Relaxed surfaces of MgSnN2Ni6 (Fm-3m)

Miller indices refer to the conventional cell with roughly a = 7.6 Å. A slab's termination, or an adsorbate's site, needn't be the most stable one. Unless it was free, the lattice is the bulk crystal's, which may come from another functional.

A (100) slab (3 Mg, 6 N, 18 Ni and 3 Sn atoms), relaxed in r2SCAN with the first 16 atoms held:
30
Lattice="5.3965 0 0 0 5.3965 0 0 0 23.8597" pbc="T T F"
N 2.698 0 5.897
N 0 2.698 5.897
Ni 1.307 1.307 5.998
Ni 4.089 1.307 5.998
Ni 1.307 4.089 5.998
Ni 4.089 4.089 5.998
Mg 0 0 7.824
Ni 2.698 0 7.814
Ni 0 2.698 7.814
Sn 2.698 2.698 7.756
N 2.698 0 9.726
Ni 1.349 1.349 9.726
Ni 4.047 1.349 9.726
N 0 2.698 9.726
Ni 1.349 4.047 9.726
Ni 4.047 4.047 9.726
Sn 0 0 11.647
Ni 2.698 0 11.637
Ni 0 2.698 11.637
Mg 2.698 2.698 11.646
N 2.698 0 13.535
N 0 2.698 13.535
Ni 1.352 1.352 13.554
Ni 4.044 1.352 13.554
Ni 1.352 4.044 13.554
Ni 4.044 4.044 13.554
Ni 2.698 0 15.34
Ni 0 2.698 15.34
Mg 0 0 15.593
Sn 2.698 2.698 15.744

A (100) slab with H added as an adsorbate (1 H, 6 Mg, 12 N, 36 Ni and 6 Sn atoms), relaxed in r2SCAN with the first 32 atoms held:
61
Lattice="5.3965 5.3965 0 -5.3965 5.3965 0 0 0 23.8597" pbc="T T F"
N 0 2.698 5.897
N -2.698 5.396 5.897
N 2.698 5.396 5.897
N 0 8.095 5.897
Ni -1.307 1.307 5.998
Ni 1.307 1.307 5.998
Ni -4.089 4.089 5.998
Ni -1.307 4.089 5.998
Ni 1.307 4.089 5.998
Ni 4.089 4.089 5.998
Ni -1.307 6.704 5.998
Ni 1.307 6.704 5.998
Mg 0 0 7.824
Sn -2.698 2.698 7.756
Ni 0 2.698 7.814
Sn 2.698 2.698 7.756
Ni -2.698 5.396 7.814
Mg 0 5.396 7.824
Ni 2.698 5.396 7.814
Ni 0 8.095 7.814
Ni -1.349 1.349 9.726
Ni 1.349 1.349 9.726
N 0 2.698 9.726
Ni -4.047 4.047 9.726
Ni -1.349 4.047 9.726
Ni 1.349 4.047 9.726
Ni 4.047 4.047 9.726
N -2.698 5.396 9.726
N 2.698 5.396 9.726
Ni -1.349 6.746 9.726
Ni 1.349 6.746 9.726
N 0 8.095 9.726
Sn 0 0.006 11.645
Ni 0 2.715 11.634
Ni -2.707 5.408 11.636
Sn 0 5.383 11.647
Ni 2.707 5.408 11.636
Ni 0 8.091 11.629
Mg -2.7 2.702 11.655
Mg 2.7 2.702 11.655
N 0 2.678 13.527
N -2.69 5.382 13.535
N 2.69 5.382 13.535
Ni -1.331 6.725 13.526
Ni 1.331 6.725 13.526
N 0 8.093 13.535
Ni -1.336 9.453 13.545
Ni 1.336 9.453 13.545
Ni -1.358 4.016 13.586
Ni 1.358 4.016 13.586
Ni -4.029 6.734 13.563
Ni 4.029 6.734 13.563
Ni -2.671 5.387 15.337
Ni 2.671 5.387 15.337
Ni 0 8.085 15.339
Ni 0 2.59 15.375
Mg 0 5.319 15.614
Mg 0 0.057 15.669
Sn -2.685 8.091 15.712
Sn 2.685 8.091 15.712
H 0 2.204 16.827

A (100) slab with H added as an adsorbate (1 H, 6 Mg, 12 N, 36 Ni and 6 Sn atoms), relaxed in r2SCAN with the first 32 atoms held:
61
Lattice="5.3965 5.3965 0 -5.3965 5.3965 0 0 0 23.8597" pbc="T T F"
N 0 2.698 5.897
N -2.698 5.396 5.897
N 2.698 5.396 5.897
N 0 8.095 5.897
Ni -1.307 1.307 5.998
Ni 1.307 1.307 5.998
Ni -4.089 4.089 5.998
Ni -1.307 4.089 5.998
Ni 1.307 4.089 5.998
Ni 4.089 4.089 5.998
Ni -1.307 6.704 5.998
Ni 1.307 6.704 5.998
Mg 0 0 7.824
Sn -2.698 2.698 7.756
Ni 0 2.698 7.814
Sn 2.698 2.698 7.756
Ni -2.698 5.396 7.814
Mg 0 5.396 7.824
Ni 2.698 5.396 7.814
Ni 0 8.095 7.814
Ni -1.349 1.349 9.726
Ni 1.349 1.349 9.726
N 0 2.698 9.726
Ni -4.047 4.047 9.726
Ni -1.349 4.047 9.726
Ni 1.349 4.047 9.726
Ni 4.047 4.047 9.726
N -2.698 5.396 9.726
N 2.698 5.396 9.726
Ni -1.349 6.746 9.726
Ni 1.349 6.746 9.726
N 0 8.095 9.726
Sn -0.021 0.021 11.593
Mg -2.681 2.681 11.633
Ni 0.024 2.709 11.625
Ni -2.669 5.376 11.645
Ni 2.688 5.372 11.625
Ni 0.021 8.066 11.645
Sn -0.023 5.419 11.661
Mg -2.677 8.073 11.673
Ni -4.095 4.095 13.252
Ni -1.32 1.32 13.476
N 0.004 2.7 13.513
Ni 1.332 4.064 13.455
N 2.697 5.392 13.513
Ni -1.358 4.066 13.606
N -2.715 5.388 13.589
Ni 1.331 6.755 13.606
N 0.008 8.111 13.589
Ni -4.018 6.764 13.662
Ni -1.4 6.797 13.715
Ni -1.367 9.414 13.662
Ni 0.077 2.824 15.323
Ni -3.1 4.872 15.336
Ni 2.572 5.319 15.323
Ni 0.524 8.496 15.336
Mg -0.065 5.461 15.596
Mg -0.207 0.207 15.672
Sn 2.683 2.713 15.716
Sn -2.409 2.409 15.838
H -4.271 4.271 16.382
